Relaxed structures: P4/mmm Ba2Nb5O9(001) on Fm-3m Rb2O(111)

8 cells of Ba2Nb5O9(001) on 7 of Rb2O(111), with [010] along [1-21]; the film is strained by −0.5% and −1.5% in the plane and +0.8% along its normal. The learned potential PET-MAD placed the film on the substrate, for up to three pairs of terminations. DFT then relaxed up to 6 Å on each side of the interface, with the rest of the substrate held and the rest of the film rigid, and the same atoms of each slab alone.

The strained slab of P4/mmm Ba2Nb5O9(001) alone (16 Ba, 40 Nb and 72 O atoms), relaxed in r2SCAN+rVV10:
128
Lattice="0 8.2129 0 -16.596 -4.1064 0 0 0 24" pbc="T T F"
O -13.071 -2.368 6.895
O -15.145 -0.314 6.899
O -10.996 -0.313 6.899
O -6.847 -0.315 6.899
O -2.698 -0.314 6.899
O -13.07 1.738 6.895
O -8.922 1.738 6.895
O -4.772 1.738 6.895
O -0.624 1.738 6.895
O -15.145 3.792 6.899
O -10.996 3.792 6.899
O -6.847 3.793 6.899
O -2.698 3.792 6.899
O -8.921 5.845 6.895
O -4.773 5.845 6.895
O -0.623 5.845 6.895
Nb -13.07 -0.315 6.986
Nb -8.921 -0.315 6.985
Nb -4.771 -0.315 6.986
Nb -13.07 3.791 6.985
Nb -8.921 3.791 6.986
Nb -4.772 3.792 6.985
Nb -0.623 3.791 6.985
Nb -0.623 7.898 6.986
O -15.145 -2.368 9.032
Nb -13.07 -2.366 8.953
O -10.996 -2.368 9.032
Nb -15.146 -0.315 8.954
Nb -10.996 -0.315 8.954
Nb -6.848 -0.315 8.954
Nb -2.699 -0.315 8.954
O -15.145 1.738 9.032
Nb -13.07 1.741 8.953
O -10.996 1.738 9.031
Nb -8.921 1.74 8.953
O -6.847 1.739 9.032
Nb -4.772 1.741 8.953
O -2.698 1.738 9.032
Nb -0.623 1.742 8.953
Nb -15.145 3.792 8.954
Nb -10.997 3.792 8.954
Nb -6.847 3.792 8.954
Nb -2.699 3.792 8.954
Nb -8.921 5.848 8.953
O -6.847 5.845 9.031
Nb -4.772 5.846 8.952
O -2.698 5.845 9.032
Nb -0.623 5.846 8.953
Nb -13.07 -0.315 11.005
Nb -8.921 -0.315 11.005
Nb -4.772 -0.315 11.005
Nb -13.071 3.791 11.005
Nb -8.922 3.791 11.005
Nb -4.773 3.791 11.005
Nb -0.624 3.791 11.005
Nb -0.624 7.898 11.005
O -13.07 -2.368 11.104
O -15.145 -0.314 11.109
O -10.996 -0.314 11.109
O -6.847 -0.314 11.109
O -2.698 -0.314 11.109
O -13.07 1.739 11.104
O -8.921 1.738 11.104
O -4.772 1.738 11.104
O -0.623 1.738 11.104
O -15.145 3.792 11.109
O -10.996 3.792 11.109
O -6.847 3.792 11.109
O -2.698 3.792 11.109
O -8.921 5.845 11.104
O -4.772 5.845 11.104
O -0.623 5.845 11.104
Ba -15.144 -2.368 13.011
Ba -10.995 -2.368 13.011
Ba -15.144 1.739 13.011
Ba -10.995 1.739 13.011
Ba -6.846 1.739 13.011
Ba -2.697 1.739 13.011
Ba -6.846 5.845 13.011
Ba -2.697 5.845 13.011
O -13.072 -0.315 13.159
O -8.923 -0.315 13.159
O -4.774 -0.315 13.159
O -13.072 3.791 13.159
O -8.923 3.791 13.159
O -4.774 3.791 13.159
O -0.625 3.791 13.159
O -0.625 7.897 13.159
Nb -13.07 -0.316 15.141
Nb -8.921 -0.316 15.141
Nb -4.772 -0.316 15.141
Nb -13.07 3.791 15.141
Nb -8.921 3.791 15.141
Nb -4.772 3.791 15.141
Nb -0.623 3.791 15.141
Nb -0.623 7.897 15.141
O -13.069 -2.37 15.159
O -15.145 -0.316 15.162
O -10.996 -0.316 15.162
O -6.847 -0.316 15.162
O -2.698 -0.316 15.162
O -13.069 1.737 15.159
O -8.92 1.737 15.159
O -4.771 1.737 15.159
O -0.622 1.737 15.159
O -15.145 3.791 15.162
O -10.996 3.791 15.162
O -6.847 3.791 15.162
O -2.698 3.791 15.162
O -8.92 5.843 15.159
O -4.771 5.843 15.159
O -0.622 5.843 15.159
Ba -15.138 -2.368 17.025
Ba -10.989 -2.368 17.025
Ba -15.138 1.738 17.025
Ba -10.989 1.738 17.025
Ba -6.84 1.738 17.025
Ba -2.691 1.738 17.025
Ba -6.84 5.845 17.025
Ba -2.691 5.845 17.025
O -13.075 -0.319 17.133
O -8.926 -0.319 17.133
O -4.777 -0.319 17.133
O -13.075 3.787 17.133
O -8.926 3.787 17.133
O -4.777 3.787 17.133
O -0.628 3.787 17.133
O -0.628 7.894 17.133

The interface (16 Ba, 40 Nb, 107 O and 70 Rb atoms), relaxed in r2SCAN+rVV10:
233
Lattice="0 8.2129 0 -16.596 -4.1064 0 0 0 44.8" pbc="T T F"
Rb -14.22 -2.742 7.145
Rb -16.591 1.365 7.145
Rb -11.849 1.365 7.145
Rb -7.107 1.365 7.145
Rb -2.366 1.365 7.145
Rb -9.478 5.471 7.145
Rb -4.736 5.471 7.145
O -11.861 -1.369 8.315
O -7.119 -1.369 8.315
O -14.232 2.737 8.315
O -9.49 2.737 8.315
O -4.748 2.737 8.315
O -0.007 2.737 8.315
O -2.377 6.844 8.315
Rb -14.222 -0.002 9.262
Rb -9.48 -0.002 9.262
Rb -4.739 -0.002 9.262
Rb -16.593 4.105 9.262
Rb -11.851 4.105 9.262
Rb -7.11 4.105 9.262
Rb -2.368 4.105 9.262
Rb -11.854 -1.37 11.227
Rb -7.112 -1.37 11.227
Rb -14.225 2.737 11.227
Rb -9.483 2.737 11.227
Rb -4.742 2.737 11.227
Rb 0 2.737 11.227
Rb -2.371 6.843 11.227
O -14.225 0 12.209
O -9.483 0 12.209
O -4.742 0 12.209
O 0 0 12.209
O -11.854 4.106 12.209
O -7.113 4.106 12.209
O -2.371 4.106 12.209
Rb -14.225 -2.738 13.177
Rb -11.854 1.369 13.177
Rb -7.113 1.369 13.177
Rb -2.371 1.369 13.177
Rb -9.483 5.475 13.177
Rb -4.742 5.475 13.177
Rb 0 5.475 13.177
Rb -14.225 0 15.112
Rb -9.483 0 15.112
Rb -4.742 0 15.112
Rb 0 0 15.112
Rb -11.854 4.106 15.112
Rb -7.113 4.106 15.112
Rb -2.371 4.106 15.112
O -14.225 -2.738 16.08
O -11.854 1.369 16.08
O -7.113 1.369 16.08
O -2.371 1.369 16.08
O -9.483 5.475 16.08
O -4.742 5.475 16.08
O 0 5.475 16.08
Rb -11.854 -1.369 17.048
Rb -7.113 -1.369 17.048
Rb -14.225 2.738 17.048
Rb -9.483 2.738 17.048
Rb -4.742 2.738 17.048
Rb 0 2.738 17.048
Rb -2.371 6.844 17.048
Rb -14.225 -2.738 18.984
Rb -11.854 1.369 18.984
Rb -7.113 1.369 18.984
Rb -2.371 1.369 18.984
Rb -9.483 5.475 18.984
Rb -4.742 5.475 18.984
Rb 0 5.475 18.984
O -11.854 -1.369 19.952
O -7.113 -1.369 19.952
O -14.225 2.738 19.952
O -9.483 2.738 19.952
O -4.742 2.738 19.952
O 0 2.738 19.952
O -2.371 6.844 19.952
Rb -9.486 -0.035 20.784
Rb -14.224 0.053 20.829
Rb -11.853 4.072 20.781
Rb -7.113 4.159 20.831
Rb -2.371 4.205 20.827
Rb -4.678 -0.1 20.942
Rb -0.067 8.113 20.945
Rb -4.688 2.819 22.703
Rb -0.051 2.823 22.701
Rb -12.03 -1.438 22.837
Rb -9.313 2.675 22.835
Rb -7.271 -1.38 23.024
Rb -14.07 2.726 23.023
Rb -2.373 6.644 23.504
O -14.109 -0.007 23.616
O -2.37 3.96 23.578
O -7.232 4.1 23.618
O -4.665 -0.216 24.7
O -9.16 -0.121 24.679
O -12.181 3.986 24.678
O -0.08 7.995 24.7
Rb -14.502 -2.631 24.797
Rb -11.551 1.27 24.835
Rb -6.841 1.476 24.796
Rb -2.37 1.485 24.776
Rb -9.79 5.377 24.837
Rb -16.184 1.216 24.898
Rb -5.159 5.323 24.899
Ba -8.724 -0.355 27.265
Ba -4.471 -0.373 27.29
Ba -12.614 3.751 27.265
Ba -0.27 7.839 27.291
O -14.835 -2.366 27.441
O -10.644 -2.435 27.423
O -14.846 1.568 27.411
O -10.692 1.672 27.422
O -6.5 1.741 27.44
O -6.488 5.674 27.411
O -2.368 5.712 27.435
O -2.37 1.703 27.461
Ba -12.829 -0.421 27.59
Ba -8.505 3.685 27.59
Ba -4.388 3.651 27.668
Ba -0.351 3.651 27.669
O -6.523 -0.403 29.349
O -14.811 3.703 29.349
Nb -14.809 -2.488 29.413
O -12.737 -2.457 29.375
Nb -10.655 -2.451 29.392
O -14.82 -0.404 29.434
O -10.685 -0.395 29.38
O -2.369 -0.406 29.389
O -12.749 1.65 29.377
O -8.598 1.65 29.374
Nb -6.524 1.618 29.412
O -4.446 1.628 29.417
Nb -2.369 1.603 29.438
O -0.293 1.628 29.417
Nb -14.82 1.676 29.378
Nb -10.68 1.656 29.392
O -10.65 3.711 29.38
O -6.515 3.701 29.434
O -2.369 3.697 29.444
O -8.586 5.756 29.377
Nb -6.516 5.782 29.378
O -4.443 5.76 29.395
Nb -2.37 5.787 29.388
O -0.295 5.76 29.396
O -14.805 -2.473 31.387
O -10.662 -2.45 31.377
O -6.529 1.633 31.387
O -2.369 1.635 31.402
O -14.814 1.67 31.372
O -10.672 1.657 31.376
O -6.519 5.777 31.372
O -2.369 5.771 31.384
Ba -12.747 -0.397 31.517
Ba -8.6 -0.405 31.487
Ba -4.449 -0.415 31.501
Ba -12.734 3.701 31.488
Ba -8.586 3.709 31.518
Ba -4.445 3.713 31.525
Ba -0.292 3.713 31.525
Ba -0.289 7.797 31.501
O -12.742 -2.455 33.428
O -14.817 -0.402 33.425
O -10.668 -0.402 33.425
O -6.519 -0.402 33.425
O -2.37 -0.402 33.425
O -12.742 1.651 33.428
O -8.593 1.651 33.428
O -4.444 1.651 33.428
O -0.295 1.651 33.428
O -14.817 3.704 33.425
O -10.668 3.704 33.425
O -6.519 3.704 33.425
O -2.37 3.704 33.425
O -8.593 5.757 33.428
O -4.444 5.757 33.428
O -0.295 5.757 33.428
Nb -14.815 -2.455 33.527
Nb -10.665 -2.455 33.527
Nb -14.815 1.651 33.527
Nb -10.665 1.651 33.527
Nb -6.516 1.651 33.527
Nb -2.368 1.651 33.527
Nb -6.516 5.758 33.527
Nb -2.368 5.758 33.527
O -12.739 -0.403 35.482
O -8.59 -0.403 35.482
O -4.441 -0.403 35.482
O -12.739 3.703 35.482
O -8.59 3.703 35.482
O -4.441 3.703 35.482
O -0.292 3.703 35.482
O -0.292 7.809 35.482
Nb -12.74 -2.456 35.603
Nb -14.813 -0.409 35.598
Nb -10.664 -0.409 35.598
Nb -6.515 -0.409 35.598
Nb -2.366 -0.409 35.598
Nb -12.74 1.65 35.603
Nb -8.591 1.65 35.603
Nb -4.442 1.65 35.603
Nb -0.293 1.65 35.603
Nb -14.813 3.698 35.598
Nb -10.664 3.698 35.598
Nb -6.515 3.698 35.598
Nb -2.366 3.698 35.598
Nb -8.591 5.756 35.603
Nb -4.442 5.756 35.603
Nb -0.293 5.756 35.603
Nb -14.811 -2.449 37.549
Nb -10.662 -2.449 37.549
Nb -14.811 1.658 37.549
Nb -10.662 1.658 37.549
Nb -6.513 1.658 37.549
Nb -2.364 1.658 37.549
Nb -6.513 5.764 37.549
Nb -2.364 5.764 37.549
O -12.741 -2.455 37.662
O -14.818 -0.399 37.671
O -10.669 -0.399 37.671
O -6.52 -0.399 37.671
O -2.371 -0.399 37.671
O -12.741 1.651 37.662
O -8.592 1.651 37.662
O -4.443 1.651 37.662
O -0.294 1.651 37.662
O -14.818 3.707 37.671
O -10.669 3.707 37.671
O -6.52 3.707 37.671
O -2.371 3.707 37.671
O -8.592 5.757 37.662
O -4.443 5.757 37.662
O -0.294 5.757 37.662

The strained slab of P4/mmm Ba2Nb5O9(001) alone (16 Ba, 40 Nb and 72 O atoms), relaxed in r2SCAN+rVV10:
128
Lattice="0 8.2129 0 -16.596 -4.1064 0 0 0 24" pbc="T T F"
O -14.82 -2.448 6.902
O -10.67 -2.449 6.902
O -14.819 1.657 6.902
O -10.67 1.658 6.902
O -6.522 1.659 6.902
O -2.371 1.657 6.902
O -6.521 5.763 6.902
O -2.373 5.766 6.902
Ba -12.744 -0.394 6.955
Ba -8.595 -0.394 6.955
Ba -4.445 -0.395 6.955
Ba -12.743 3.712 6.955
Ba -8.595 3.712 6.955
Ba -4.446 3.712 6.955
Ba -0.296 3.711 6.955
Ba -0.297 7.819 6.955
O -12.744 -2.448 8.843
O -14.819 -0.395 8.848
O -10.67 -0.395 8.847
O -6.521 -0.395 8.847
O -2.372 -0.395 8.848
O -12.744 1.658 8.844
O -8.595 1.658 8.844
O -4.446 1.658 8.843
O -0.297 1.658 8.844
O -14.819 3.711 8.847
O -10.669 3.711 8.847
O -6.521 3.711 8.848
O -2.372 3.711 8.847
O -8.595 5.765 8.843
O -4.446 5.765 8.844
O -0.297 5.764 8.843
Nb -14.818 -2.448 8.858
Nb -10.669 -2.448 8.858
Nb -14.818 1.658 8.858
Nb -10.669 1.658 8.858
Nb -6.52 1.658 8.858
Nb -2.371 1.658 8.858
Nb -6.52 5.765 8.858
Nb -2.371 5.765 8.858
O -14.819 -2.448 10.847
O -10.67 -2.448 10.847
O -14.819 1.659 10.847
O -10.67 1.659 10.847
O -6.521 1.659 10.847
O -2.372 1.659 10.847
O -6.521 5.765 10.847
O -2.372 5.765 10.847
Ba -12.744 -0.395 10.988
Ba -8.595 -0.395 10.988
Ba -4.446 -0.395 10.988
Ba -12.744 3.711 10.988
Ba -8.595 3.711 10.988
Ba -4.446 3.711 10.988
Ba -0.297 3.711 10.988
Ba -0.297 7.817 10.988
O -12.745 -2.449 12.896
O -14.82 -0.396 12.893
O -10.671 -0.396 12.893
O -6.522 -0.396 12.893
O -2.373 -0.396 12.893
O -12.745 1.658 12.896
O -8.596 1.658 12.896
O -4.447 1.658 12.896
O -0.298 1.658 12.896
O -14.82 3.711 12.893
O -10.671 3.711 12.893
O -6.522 3.711 12.893
O -2.373 3.711 12.893
O -8.596 5.764 12.896
O -4.447 5.764 12.896
O -0.298 5.764 12.896
Nb -14.818 -2.448 12.995
Nb -10.669 -2.449 12.995
Nb -14.818 1.658 12.995
Nb -10.669 1.658 12.995
Nb -6.52 1.658 12.995
Nb -2.371 1.658 12.995
Nb -6.52 5.764 12.995
Nb -2.371 5.764 12.995
O -12.742 -0.397 14.95
O -8.593 -0.397 14.95
O -4.444 -0.397 14.95
O -12.742 3.709 14.95
O -8.593 3.71 14.95
O -4.444 3.709 14.95
O -0.295 3.709 14.95
O -0.295 7.816 14.95
Nb -12.744 -2.45 15.071
Nb -14.817 -0.402 15.066
Nb -10.668 -0.402 15.066
Nb -6.519 -0.402 15.066
Nb -2.369 -0.402 15.066
Nb -12.744 1.657 15.071
Nb -8.595 1.657 15.071
Nb -4.446 1.657 15.071
Nb -0.297 1.657 15.071
Nb -14.817 3.704 15.066
Nb -10.668 3.704 15.066
Nb -6.519 3.704 15.066
Nb -2.369 3.704 15.066
Nb -8.595 5.763 15.071
Nb -4.446 5.763 15.071
Nb -0.297 5.763 15.071
Nb -14.814 -2.442 17.017
Nb -10.665 -2.442 17.017
Nb -14.814 1.664 17.017
Nb -10.665 1.664 17.017
Nb -6.516 1.664 17.017
Nb -2.367 1.664 17.017
Nb -6.516 5.771 17.017
Nb -2.367 5.771 17.017
O -12.745 -2.449 17.13
O -14.821 -0.393 17.139
O -10.672 -0.393 17.139
O -6.523 -0.393 17.139
O -2.374 -0.393 17.139
O -12.745 1.658 17.13
O -8.596 1.657 17.13
O -4.447 1.658 17.13
O -0.298 1.658 17.13
O -14.821 3.714 17.139
O -10.672 3.714 17.139
O -6.523 3.714 17.139
O -2.374 3.714 17.139
O -8.596 5.764 17.13
O -4.447 5.764 17.13
O -0.298 5.764 17.13
